Relaxed structures from a DFT study of Al substituting for Co at the coincidence interface of B20 CoSi(001) with O-terminated α-quartz SiO2(0001)

They can include metastable forms and reference structures, such as a clean host or a free molecule. Learned potentials proposed many of the starting structures, and made any amorphous part.

A slab (Co81O84Si116, net moment 21 μB), relaxed in r2SCAN with the first 53 atoms held:
281
Lattice="8.7644 0 0 -4.3822 17.5288 0 0 0 35.24" pbc="T T F"
Si 1.779 1.91 15.223
Si 1.935 6.838 15.227
Si 5.923 9.866 15.174
Si 1.665 12.05 15.224
Si -2.712 14.77 15.237
Si 5.79 0.029 15.268
Si 5.902 5.007 15.296
O 5.599 11.293 15.894
O 2.257 5.487 15.989
O 2.32 0.68 16.086
O -2.026 13.551 16.119
O 5.605 1.396 16.151
O 0.958 2.953 16.174
O -3.425 15.816 16.23
O 1.158 16.252 16.186
O 5.63 6.295 16.271
O 6.083 8.739 16.335
O 1.351 13.187 16.349
O 1.503 8 16.36
O 1.635 10.843 16.373
O 6.093 3.86 16.478
Si -2.283 12.115 17.011
Si 5.41 2.585 17.376
Si 5.689 7.503 17.513
Co 2.191 9.478 17.699
Si 1.246 11.928 17.727
Si 1.324 3.064 17.773
Si 1.353 16.142 17.834
Si -3.097 16.15 17.826
Co 2.169 0.791 17.932
Co 6.529 5.221 17.875
Co 2.159 5.287 17.875
Si 1.224 7.343 17.906
Co -2.199 9.685 18.043
Co 2.145 14.01 18.05
Co 6.538 0.801 18.093
Co -2.212 14.024 18.121
Si -0.047 0.686 18.599
Si -0.047 5.081 18.567
Si -0.059 9.455 18.641
Si 4.325 13.792 18.649
Co 3.506 2.916 18.703
Si 4.292 5.077 18.677
Si 4.324 9.534 18.676
Co -0.844 11.763 18.687
Si 4.316 0.619 18.761
Co 7.871 2.94 18.836
Co -0.959 7.318 18.767
Co 3.523 7.393 18.766
Si -0.055 13.936 18.759
Co 3.342 11.687 18.855
Co -0.933 16.084 18.909
Co 3.48 16.097 18.883
O 3.849 3.486 6.539
O -0.749 5.766 6.502
O 3.69 8.124 6.613
O -0.448 11.109 6.557
O -0.418 16.078 6.577
O 7.142 1.267 6.734
O 3.518 12.851 6.788
O 6.396 2.263 7.755
O 1.09 4.448 7.762
O 1.151 9.534 7.795
O 1.086 14.445 7.929
O 2.407 15.058 7.939
O 2.392 5.031 8.027
Si -0.18 5.535 7.995
Si 3.535 3.788 8.101
Si 3.534 8.8 8.071
O 2.459 10.099 8.077
Si -0.072 10.66 8.059
Si 3.468 13.76 8.118
Si -0.098 15.627 8.09
Si 7.651 1.364 8.27
O 4.855 14.474 8.536
O 0.301 2.002 8.617
O 4.87 9.469 8.673
O 0.434 6.819 8.752
O -1.31 9.955 8.811
O -1.334 14.922 8.849
O 2.895 2.541 8.918
O 4.763 4.422 8.932
O 7.42 4.914 8.929
O 0.471 11.822 9.037
O 0.451 16.81 9.046
O 3.006 7.645 9.078
O 7.365 0.18 9.315
O 2.987 12.826 9.349
Si -2.712 14.601 9.607
Si 1.51 2.201 9.674
Si 6.144 9.568 9.651
Si 6.118 4.531 9.797
Si 1.617 7.199 9.772
Si 1.659 12.228 10.037
Si 1.666 17.113 10.051
O 6.436 8.157 10.39
O -2.51 13.225 10.436
O 1.648 0.838 10.508
O 6.432 3.112 10.528
O 1.17 3.404 10.698
O 1.103 8.453 10.655
O -3.092 15.756 10.669
O 1.903 5.968 10.777
O 5.808 10.659 10.804
O 2.121 15.774 10.828
O 2.115 10.933 10.891
O 5.868 5.645 10.951
O 5.533 0.694 11.115
O 1.071 13.34 11.066
Si -2.839 12.093 11.52
Si -2.986 17.127 11.494
Si 1.47 4.677 11.628
Si 6.082 7.119 11.563
Si 1.504 9.65 11.635
Si 5.977 2.12 11.724
Si 1.543 14.669 11.846
O 4.726 7.603 12.306
O 4.548 12.436 12.307
O 0.097 4.95 12.444
O 0.125 10.054 12.368
O 4.403 17.292 12.357
O 4.723 2.755 12.507
O -1.699 17.085 12.469
O -1.661 12.01 12.646
O 0.268 15.276 12.614
O 7.23 1.903 12.73
O 2.685 4.423 12.658
O -1.492 7.057 12.676
O 2.615 9.193 12.708
O 2.715 14.293 12.898
Si 8.177 0.801 13.449
Si 3.837 8.405 13.372
Si -0.639 11.013 13.387
Si -0.652 16.328 13.415
Si 3.776 3.599 13.491
Si -0.541 6.013 13.469
Si 3.83 13.285 13.467
O 0.698 1.522 14.087
O 0.285 17.456 14.109
O 0.654 6.792 14.223
O 4.75 9.493 14.162
O 0.442 11.906 14.204
O 4.722 4.651 14.302
O 4.941 14.138 14.266
O -1.427 10.051 14.434
O 3.054 2.632 14.54
O 3.241 7.379 14.455
O 3.068 12.246 14.478
O -1.493 15.451 14.476
O 7.267 0.054 14.584
O 7.304 5.209 14.552
Co 1.255 2.042 20.025
Si 6.481 4.25 20.013
Si 2.148 4.279 20.022
Co 5.62 6.392 20.044
Si 2.133 8.645 20.03
Co 1.222 10.75 19.992
Co 5.622 2.052 20.08
Co 1.257 6.403 20.059
Si 6.478 8.622 20.071
Co 5.618 10.801 20.115
Si -2.293 12.987 20.093
Si 2.104 13.038 20.113
Co -3.167 15.181 20.115
Si -2.284 17.413 20.104
Si 2.14 17.42 20.13
Co 1.239 15.198 20.167
Si -0.919 10.822 20.849
Si 3.48 2.084 20.88
Si 7.881 2.068 20.905
Si -0.891 6.437 20.866
Si 3.49 6.447 20.884
Si 3.479 10.819 20.909
Si 3.491 15.211 20.948
Co 0.022 4.19 20.976
Co 4.379 4.197 20.956
Co 0.008 8.579 20.964
Co 4.381 8.576 20.983
Co -0.007 12.95 20.99
Co 4.353 12.95 21.026
Si -0.916 15.2 20.969
Co 0.005 17.348 21.047
Co 4.389 17.364 21.016
Co 2.183 0.753 22.236
Co 2.181 5.118 22.229
Co 6.57 5.112 22.195
Co -2.22 9.497 22.23
Co 2.172 9.522 22.223
Co 6.567 0.773 22.27
Si 1.315 2.887 22.306
Si 5.675 2.89 22.298
Si 1.305 7.244 22.28
Si 5.69 7.245 22.296
Si 1.288 11.643 22.284
Si 5.674 11.634 22.315
Co -2.224 13.878 22.266
Co 2.181 13.877 22.273
Si -3.079 16.025 22.332
Si 1.301 16.032 22.369
Si 4.295 0.718 23.144
Si -0.067 5.083 23.103
Si 4.319 5.076 23.107
Si -0.086 9.447 23.079
Si 4.313 9.438 23.123
Co -0.956 11.675 23.145
Si -0.094 13.832 23.142
Si 4.314 13.849 23.147
Si -0.068 0.695 23.154
Co 3.448 2.937 23.167
Co 7.798 2.951 23.17
Co -0.944 7.311 23.153
Co 3.445 7.303 23.153
Co 3.399 11.71 23.187
Co -0.955 16.104 23.224
Co 3.437 16.082 23.196
Co 5.639 2.012 24.444
Co 1.251 6.382 24.433
Co 5.641 6.378 24.448
Co 1.252 10.755 24.396
Co 1.249 2.015 24.451
Si 2.133 4.242 24.505
Si 6.526 4.261 24.54
Si 2.147 8.624 24.46
Si 6.507 8.607 24.547
Co 5.599 10.746 24.457
Si -2.278 13.005 24.505
Co 1.226 15.132 24.467
Co -3.129 15.165 24.467
Si 2.092 12.988 24.627
Si -2.286 17.369 24.605
Si 2.119 17.36 24.589
Si -0.861 10.781 25.235
Si 7.894 2.048 25.318
Si 3.48 2.069 25.328
Si 3.531 6.445 25.335
Si -0.865 6.451 25.339
Co -0.016 8.631 25.319
Si 3.466 10.849 25.339
Co -0.115 12.93 25.322
Co 4.372 12.965 25.334
Si 3.545 15.178 25.326
Co -0.029 17.389 25.329
Co 0.006 4.209 25.357
Co 4.393 4.214 25.358
Co 4.388 8.572 25.392
Si -0.829 15.161 25.418
Co 4.322 17.337 25.361
Co 6.562 0.802 26.641
Co 2.191 5.145 26.611
Co 6.576 5.174 26.643
Si 1.33 7.35 26.608
Co 2.199 9.513 26.56
Co 2.204 0.745 26.682
Co -2.151 9.597 26.669
Co -2.252 13.829 26.665
Co 2.237 13.966 26.704
Si 5.515 11.593 26.81
Si 1.31 2.917 26.873
Si 5.684 2.966 26.931
Si 5.677 7.308 26.968
Co 1.167 11.724 26.966
Co 0.882 16.107 27.077
Co -3.496 16.009 27.232
Si -1.029 11.966 27.427
Si 0.024 0.762 27.489
Si 4.393 0.815 27.483
Co 7.879 2.914 27.458
Co 3.493 2.973 27.473
Si 4.337 5.144 27.534
Co 3.415 7.317 27.517
Co -0.817 7.357 27.517
Co 3.419 11.704 27.504
Si 4.379 13.844 27.539
Si 3.044 16.234 27.532
Si -0.075 5.03 27.607
Si 0.038 9.492 27.578
Si 4.306 9.479 27.579
Co 0.027 14.009 27.625
Si -1.31 16.132 27.663
Si 1.463 6.426 28.746
Si 2.017 10.397 28.775

A slab (AlCo80O84Si116, net moment 19.6 μB), relaxed in r2SCAN with the first 53 atoms held:
281
Lattice="8.7644 0 0 -4.3822 17.5288 0 0 0 35.24" pbc="T T F"
Si 1.779 1.91 15.223
Si 1.935 6.838 15.227
Si 5.923 9.866 15.174
Si 1.665 12.05 15.224
Si -2.712 14.77 15.237
Si 5.79 0.029 15.268
Si 5.902 5.007 15.296
O 5.599 11.293 15.894
O 2.257 5.487 15.989
O 2.32 0.68 16.086
O -2.026 13.551 16.119
O 5.605 1.396 16.151
O 0.958 2.953 16.174
O -3.425 15.816 16.23
O 1.158 16.252 16.186
O 5.63 6.295 16.271
O 6.083 8.739 16.335
O 1.351 13.187 16.349
O 1.503 8 16.36
O 1.635 10.843 16.373
O 6.093 3.86 16.478
Si -2.283 12.115 17.011
Si 5.41 2.585 17.376
Si 5.689 7.503 17.513
Co 2.191 9.478 17.699
Si 1.246 11.928 17.727
Si 1.324 3.064 17.773
Si 1.353 16.142 17.834
Si -3.097 16.15 17.826
Co 2.169 0.791 17.932
Co 6.529 5.221 17.875
Co 2.159 5.287 17.875
Si 1.224 7.343 17.906
Co -2.199 9.685 18.043
Co 2.145 14.01 18.05
Co 6.538 0.801 18.093
Co -2.212 14.024 18.121
Si -0.047 0.686 18.599
Si -0.047 5.081 18.567
Si -0.059 9.455 18.641
Si 4.325 13.792 18.649
Co 3.506 2.916 18.703
Si 4.292 5.077 18.677
Si 4.324 9.534 18.676
Co -0.844 11.763 18.687
Si 4.316 0.619 18.761
Co 7.871 2.94 18.836
Co -0.959 7.318 18.767
Co 3.523 7.393 18.766
Si -0.055 13.936 18.759
Co 3.342 11.687 18.855
Co -0.933 16.084 18.909
Co 3.48 16.097 18.883
O 3.845 3.488 6.538
O -0.76 5.77 6.504
O 3.689 8.126 6.609
O -0.452 11.108 6.556
O -0.423 16.076 6.576
O 7.14 1.266 6.731
O 3.514 12.853 6.782
O 6.396 2.263 7.75
O 1.088 4.449 7.751
O 1.149 9.532 7.788
O 1.083 14.443 7.928
O 2.403 15.056 7.936
O 2.388 5.027 8.036
Si -0.183 5.532 7.993
Si 3.532 3.783 8.101
Si 3.532 8.798 8.07
O 2.456 10.095 8.081
Si -0.074 10.656 8.057
Si 3.465 13.759 8.114
Si -0.102 15.624 8.088
Si 7.648 1.364 8.268
O 4.852 14.473 8.534
O 0.298 2.001 8.617
O 4.866 9.467 8.675
O 0.431 6.812 8.756
O -1.313 9.949 8.806
O -1.335 14.918 8.848
O 2.893 2.532 8.913
O 4.759 4.417 8.935
O 7.416 4.907 8.924
O 0.468 11.816 9.038
O 0.447 16.808 9.043
O 3.004 7.639 9.072
O 7.36 0.181 9.313
O 2.984 12.824 9.345
Si 6.143 9.563 9.649
Si -2.716 14.598 9.605
Si 1.508 2.2 9.673
Si 6.116 4.526 9.796
Si 1.616 7.199 9.771
Si 1.656 12.229 10.035
Si 1.662 17.112 10.049
O 6.434 8.152 10.386
O -2.516 13.222 10.433
O 1.642 0.84 10.512
O 6.431 3.107 10.526
O 1.104 8.46 10.645
O 1.173 3.41 10.69
O -3.093 15.755 10.666
O 1.901 5.976 10.786
O 5.812 10.654 10.804
O 2.119 15.775 10.827
O 5.87 5.64 10.95
O 2.114 10.939 10.897
O 5.527 0.692 11.113
O 1.066 13.343 11.059
Si -2.836 12.089 11.518
Si -2.985 17.124 11.494
Si 1.472 4.677 11.627
Si 6.085 7.114 11.561
Si 1.507 9.65 11.633
Si 5.978 2.115 11.723
Si 1.544 14.668 11.844
O 4.733 7.596 12.311
O 4.554 12.427 12.312
O 0.101 4.942 12.448
O 0.13 10.046 12.374
O 4.408 17.283 12.363
O 4.729 2.753 12.511
O -1.693 17.081 12.463
O -1.654 12.008 12.64
O 0.274 15.272 12.622
O 7.234 1.895 12.724
O 2.688 4.418 12.654
O -1.485 7.054 12.67
O 2.621 9.188 12.699
O 2.72 14.287 12.889
Si 8.18 0.796 13.449
Si 3.84 8.402 13.371
Si -0.637 11.011 13.387
Si -0.65 16.326 13.415
Si 3.778 3.597 13.491
Si -0.538 6.01 13.468
Si 3.833 13.282 13.467
O 0.698 1.522 14.086
O 0.284 17.456 14.11
O 0.655 6.79 14.222
O 4.751 9.492 14.162
O 0.442 11.906 14.204
O 4.721 4.651 14.303
O 4.941 14.138 14.266
O -1.427 10.052 14.434
O 3.054 2.632 14.54
O 3.241 7.38 14.456
O 3.068 12.246 14.479
O -1.494 15.453 14.476
O 7.267 0.054 14.585
O 7.304 5.21 14.551
Co 1.252 2.035 20.029
Si 6.474 4.245 20.012
Si 2.145 4.277 20.022
Co 5.615 6.39 20.038
Si 2.131 8.644 20.023
Co 1.22 10.755 19.987
Co 5.622 2.05 20.095
Co 1.256 6.408 20.055
Si 6.478 8.621 20.061
Co 5.621 10.801 20.112
Si -2.291 12.981 20.083
Si 2.114 13.039 20.112
Co -3.168 15.174 20.132
Si -2.277 17.419 20.122
Si 2.133 17.417 20.129
Co 1.24 15.183 20.175
Si -0.917 10.822 20.847
Si 3.477 2.074 20.892
Si 7.874 2.072 20.909
Si -0.892 6.43 20.856
Si 3.482 6.443 20.878
Si 3.488 10.82 20.9
Co 0.02 4.187 20.97
Co 4.371 4.193 20.959
Co 0.004 8.585 20.965
Co 4.386 8.573 20.978
Co 0.006 12.936 21.009
Co 4.362 12.957 21.029
Si -0.906 15.217 20.964
Si 3.487 15.213 20.956
Co 0.016 17.356 21.044
Co 4.377 17.358 21.04
Co 2.171 5.12 22.234
Co 6.559 5.111 22.191
Co -2.203 9.509 22.224
Co 2.182 9.522 22.198
Co -2.197 13.871 22.238
Co 2.169 0.76 22.27
Co 6.57 0.758 22.275
Si 1.308 2.886 22.309
Si 5.664 2.885 22.309
Si 5.68 7.238 22.274
Si 1.309 7.257 22.277
Si 1.299 11.623 22.292
Si 5.694 11.642 22.311
Co 2.194 13.878 22.285
Si -3.09 16.028 22.347
Si 1.303 16.033 22.386
Si -0.069 5.084 23.092
Si 4.3 5.075 23.098
Co -0.939 7.303 23.114
Co 3.428 7.32 23.141
Si -0.086 9.449 23.11
Si 4.307 9.45 23.109
Si -0.051 13.847 23.128
Si -0.081 0.695 23.18
Si 4.284 0.695 23.186
Co 3.439 2.932 23.194
Co 7.789 2.951 23.166
Co -0.952 11.693 23.165
Co 3.428 11.688 23.192
Si 4.324 13.82 23.169
Co -0.949 16.106 23.173
Co 3.415 16.081 23.222
Co 5.609 2.002 24.446
Co 1.243 6.407 24.431
Co 5.608 6.38 24.417
Co 1.293 10.709 24.365
Co 5.618 10.753 24.418
Co 1.249 2.019 24.46
Si 2.121 4.269 24.502
Si 6.497 4.259 24.526
Si 6.523 8.611 24.456
Co -3.151 15.137 24.462
Co 1.317 15.127 24.534
Si 2.178 8.654 24.569
Si 2.121 12.913 24.581
Si -2.242 12.979 24.555
Si -2.283 17.364 24.614
Si 2.114 17.366 24.677
Si -0.958 15.133 25.148
Si 7.864 2.1 25.318
Co -0.019 4.264 25.345
Si -0.9 6.47 25.276
Si 3.497 6.502 25.326
Co 0.024 8.571 25.315
Co 4.387 8.605 25.302
Co -0.032 13.011 25.302
Si 3.478 2.086 25.362
Co 4.361 4.242 25.367
Si -0.721 10.856 25.421
Co 4.422 12.868 25.384
Si 3.58 15.155 25.424
Co 4.311 17.379 25.378
Si 3.364 10.729 25.457
Co -0.023 17.343 25.498
Co -2.167 9.519 26.507
Co 2.151 5.214 26.603
Co 6.531 5.201 26.613
Co 2.175 0.752 26.715
Co 6.5 0.992 26.698
Si 1.267 2.846 26.673
Co 2.287 13.715 26.67
Co -2.15 13.87 26.726
Si 5.626 7.297 26.835
Si 1.247 7.319 26.906
Co 1.104 11.289 26.907
Si 5.823 11.656 26.908
Si 5.649 3.091 26.985
Co 0.265 15.07 26.973
Co 2.376 16.217 27.06
Co -3.731 15.991 27.312
Co -0.952 7.386 27.401
Si -1.52 16.251 27.355
Si -0.123 0.753 27.481
Si 4.368 1.002 27.516
Co 7.943 3.03 27.523
Co 3.369 3.088 27.507
Si 4.302 5.215 27.524
Si -0.091 5.253 27.535
Co 3.435 7.459 27.483
Si -0.2 9.518 27.492
Si 4.606 9.505 27.462
Co 3.621 11.592 27.516
Si -0.211 12.962 27.599
Si 4.428 13.74 27.574
Al 2.278 9.562 27.991
Si 1.532 3.965 28.745
Si 2.015 12.491 28.694
Si 1.532 14.771 28.773

A slab (Co81O84Si116, net moment 22.5 μB), relaxed in r2SCAN with the first 53 atoms held:
281
Lattice="8.7644 0 0 -4.3822 17.5288 0 0 0 35.24" pbc="T T F"
Si 1.779 1.91 15.223
Si 1.935 6.838 15.227
Si 5.923 9.866 15.174
Si 1.665 12.05 15.224
Si -2.712 14.77 15.237
Si 5.79 0.029 15.268
Si 5.902 5.007 15.296
O 5.599 11.293 15.894
O 2.257 5.487 15.989
O 2.32 0.68 16.086
O -2.026 13.551 16.119
O 5.605 1.396 16.151
O 0.958 2.953 16.174
O -3.425 15.816 16.23
O 1.158 16.252 16.186
O 5.63 6.295 16.271
O 6.083 8.739 16.335
O 1.351 13.187 16.349
O 1.503 8 16.36
O 1.635 10.843 16.373
O 6.093 3.86 16.478
Si -2.283 12.115 17.011
Si 5.41 2.585 17.376
Si 5.689 7.503 17.513
Co 2.191 9.478 17.699
Si 1.246 11.928 17.727
Si 1.324 3.064 17.773
Si 1.353 16.142 17.834
Si -3.097 16.15 17.826
Co 2.169 0.791 17.932
Co 6.529 5.221 17.875
Co 2.159 5.287 17.875
Si 1.224 7.343 17.906
Co -2.199 9.685 18.043
Co 2.145 14.01 18.05
Co 6.538 0.801 18.093
Co -2.212 14.024 18.121
Si -0.047 0.686 18.599
Si -0.047 5.081 18.567
Si -0.059 9.455 18.641
Si 4.325 13.792 18.649
Co 3.506 2.916 18.703
Si 4.292 5.077 18.677
Si 4.324 9.534 18.676
Co -0.844 11.763 18.687
Si 4.316 0.619 18.761
Co 7.871 2.94 18.836
Co -0.959 7.318 18.767
Co 3.523 7.393 18.766
Si -0.055 13.936 18.759
Co 3.342 11.687 18.855
Co -0.933 16.084 18.909
Co 3.48 16.097 18.883
O 3.843 3.489 6.536
O -0.759 5.772 6.506
O 3.691 8.127 6.612
O -0.448 11.114 6.557
O -0.417 16.078 6.574
O 7.14 1.265 6.732
O 3.517 12.851 6.783
O 6.398 2.263 7.753
O 1.09 4.451 7.751
O 1.151 9.535 7.789
O 1.087 14.443 7.925
O 2.408 15.056 7.935
O 2.39 5.029 8.037
Si -0.181 5.534 7.994
Si 3.533 3.785 8.1
Si 3.533 8.8 8.072
O 2.458 10.098 8.08
Si -0.072 10.66 8.058
Si 3.468 13.758 8.114
Si -0.097 15.625 8.086
Si 7.652 1.363 8.268
O 4.856 14.471 8.532
O 0.302 1.999 8.614
O 4.868 9.47 8.676
O 0.433 6.814 8.757
O -1.311 9.953 8.806
O -1.332 14.919 8.844
O 2.896 2.534 8.914
O 4.762 4.419 8.93
O 7.418 4.909 8.926
O 0.471 11.818 9.04
O 0.452 16.808 9.043
O 3.005 7.643 9.075
O 7.365 0.18 9.314
O 2.987 12.826 9.346
Si 6.145 9.569 9.649
Si -2.712 14.603 9.603
Si 1.51 2.205 9.672
Si 6.117 4.529 9.796
Si 1.617 7.203 9.773
Si 1.661 12.229 10.037
Si 1.666 17.113 10.049
O 6.436 8.158 10.39
O -2.511 13.232 10.439
O 1.644 0.851 10.52
O 6.43 3.111 10.528
O 1.103 8.463 10.646
O 1.171 3.42 10.681
O -3.091 15.765 10.657
O 1.903 5.982 10.79
O 5.813 10.662 10.802
O 2.122 15.775 10.827
O 5.867 5.646 10.947
O 2.12 10.938 10.897
O 5.531 0.693 11.112
O 1.071 13.342 11.063
Si -2.837 12.095 11.52
Si -2.985 17.129 11.494
Si 1.472 4.68 11.626
Si 6.084 7.119 11.561
Si 1.506 9.653 11.634
Si 5.979 2.117 11.724
Si 1.544 14.669 11.845
O 4.731 7.602 12.309
O 4.55 12.434 12.308
O 0.102 4.944 12.449
O 0.127 10.055 12.368
O 4.406 17.283 12.362
O 4.73 2.749 12.514
O -1.696 17.082 12.466
O 2.69 4.415 12.65
O -1.66 12.012 12.646
O 0.27 15.275 12.615
O 7.236 1.897 12.723
O -1.487 7.053 12.671
O 2.615 9.189 12.706
O 2.717 14.292 12.897
Si 8.18 0.797 13.449
Si 3.837 8.404 13.372
Si -0.639 11.014 13.387
Si -0.651 16.326 13.415
Si 3.779 3.596 13.491
Si -0.539 6.011 13.469
Si 3.831 13.284 13.467
O 0.699 1.521 14.086
O 0.285 17.455 14.109
O 0.655 6.792 14.223
O 4.749 9.493 14.163
O 0.441 11.906 14.205
O 4.721 4.652 14.302
O 4.941 14.138 14.267
O -1.428 10.051 14.433
O 3.054 2.633 14.541
O 3.241 7.378 14.455
O 3.068 12.245 14.478
O -1.493 15.451 14.476
O 7.267 0.055 14.585
O 7.304 5.21 14.551
Co 1.252 2.034 20.03
Si 6.475 4.244 20.014
Si 2.144 4.278 20.022
Co 5.616 6.389 20.037
Si 2.132 8.645 20.022
Co 1.22 10.755 19.986
Co 5.622 2.049 20.095
Co 1.257 6.411 20.052
Si 6.478 8.621 20.061
Co 5.622 10.802 20.113
Si -2.291 12.982 20.085
Si 2.115 13.039 20.112
Co -3.168 15.175 20.132
Si -2.277 17.419 20.122
Si 2.133 17.417 20.129
Co 1.241 15.183 20.175
Si -0.917 10.823 20.847
Si 3.477 2.074 20.891
Si 7.875 2.073 20.91
Si -0.891 6.429 20.855
Si 3.482 6.444 20.877
Si 3.49 10.819 20.901
Co 0.021 4.188 20.971
Co 4.37 4.194 20.96
Co 0.002 8.585 20.962
Co 4.387 8.573 20.978
Co 0.007 12.935 21.008
Co 4.362 12.956 21.03
Si -0.907 15.216 20.965
Si 3.487 15.212 20.956
Co 0.016 17.355 21.044
Co 4.377 17.356 21.042
Co 2.176 5.125 22.239
Co 6.559 5.113 22.192
Co -2.202 9.508 22.224
Co 2.182 9.52 22.194
Co -2.198 13.871 22.242
Co 2.168 0.762 22.269
Co 6.571 0.758 22.274
Si 1.309 2.888 22.309
Si 5.665 2.885 22.31
Si 5.681 7.239 22.277
Si 1.309 7.26 22.273
Si 1.304 11.624 22.289
Si 5.693 11.641 22.315
Co 2.197 13.876 22.287
Si -3.09 16.028 22.348
Si 1.303 16.031 22.385
Si -0.07 5.085 23.093
Si 4.303 5.075 23.101
Co -0.942 7.302 23.113
Co 3.428 7.318 23.142
Si -0.085 9.444 23.105
Si 4.308 9.451 23.111
Si -0.052 13.845 23.127
Si -0.083 0.696 23.181
Si 4.285 0.695 23.185
Co 3.44 2.932 23.192
Co 7.789 2.95 23.167
Co -0.953 11.693 23.167
Co 3.433 11.685 23.194
Si 4.325 13.818 23.174
Co -0.948 16.106 23.172
Co 3.411 16.08 23.227
Co 5.611 1.999 24.443
Co 1.247 6.408 24.42
Co 5.612 6.379 24.419
Co 1.286 10.711 24.356
Co 5.624 10.752 24.426
Co 1.249 2.021 24.457
Si 2.125 4.272 24.504
Si 6.499 4.258 24.527
Si 6.53 8.614 24.477
Co -3.152 15.14 24.465
Co 1.314 15.114 24.529
Si 2.177 8.655 24.57
Si 2.135 12.902 24.595
Si -2.242 12.982 24.557
Si -2.283 17.367 24.613
Si 2.114 17.363 24.683
Si -0.956 15.142 25.151
Si 7.865 2.103 25.32
Co -0.014 4.265 25.34
Si -0.893 6.468 25.285
Si 3.498 6.499 25.329
Co 0.017 8.557 25.296
Co 4.393 8.599 25.298
Co -0.024 13.006 25.317
Si 3.481 2.086 25.361
Co 4.364 4.239 25.364
Si -0.749 10.831 25.392
Co 4.428 12.871 25.389
Si 3.581 15.162 25.433
Co 4.31 17.384 25.38
Si 3.356 10.716 25.468
Co -0.021 17.346 25.495
Co -2.174 9.528 26.544
Co 2.144 5.219 26.6
Co 6.538 5.194 26.609
Co 2.174 0.758 26.713
Co 6.503 0.996 26.698
Si 1.271 2.852 26.668
Co 2.282 13.735 26.671
Co -2.142 13.886 26.718
Si 5.637 7.31 26.848
Co 1.134 11.351 26.824
Si 5.824 11.651 26.935
Si 5.653 3.094 26.989
Si 1.273 7.426 26.983
Co 0.274 15.097 26.978
Co 2.396 16.224 27.098
Co -3.725 16 27.311
Co -0.954 7.384 27.415
Si -1.516 16.264 27.36
Si -0.121 0.758 27.485
Si 4.371 0.999 27.516
Co 7.95 3.04 27.527
Co 3.373 3.089 27.507
Si 4.306 5.212 27.514
Si -0.072 5.274 27.517
Co 3.463 7.412 27.491
Si -0.121 9.506 27.466
Si 4.462 9.506 27.46
Co 3.626 11.635 27.5
Si -0.208 12.992 27.609
Si 4.442 13.753 27.579
Co 2.178 9.584 28.028
Si 1.536 3.974 28.737
Si 1.983 12.405 28.71
Si 1.528 14.703 28.767
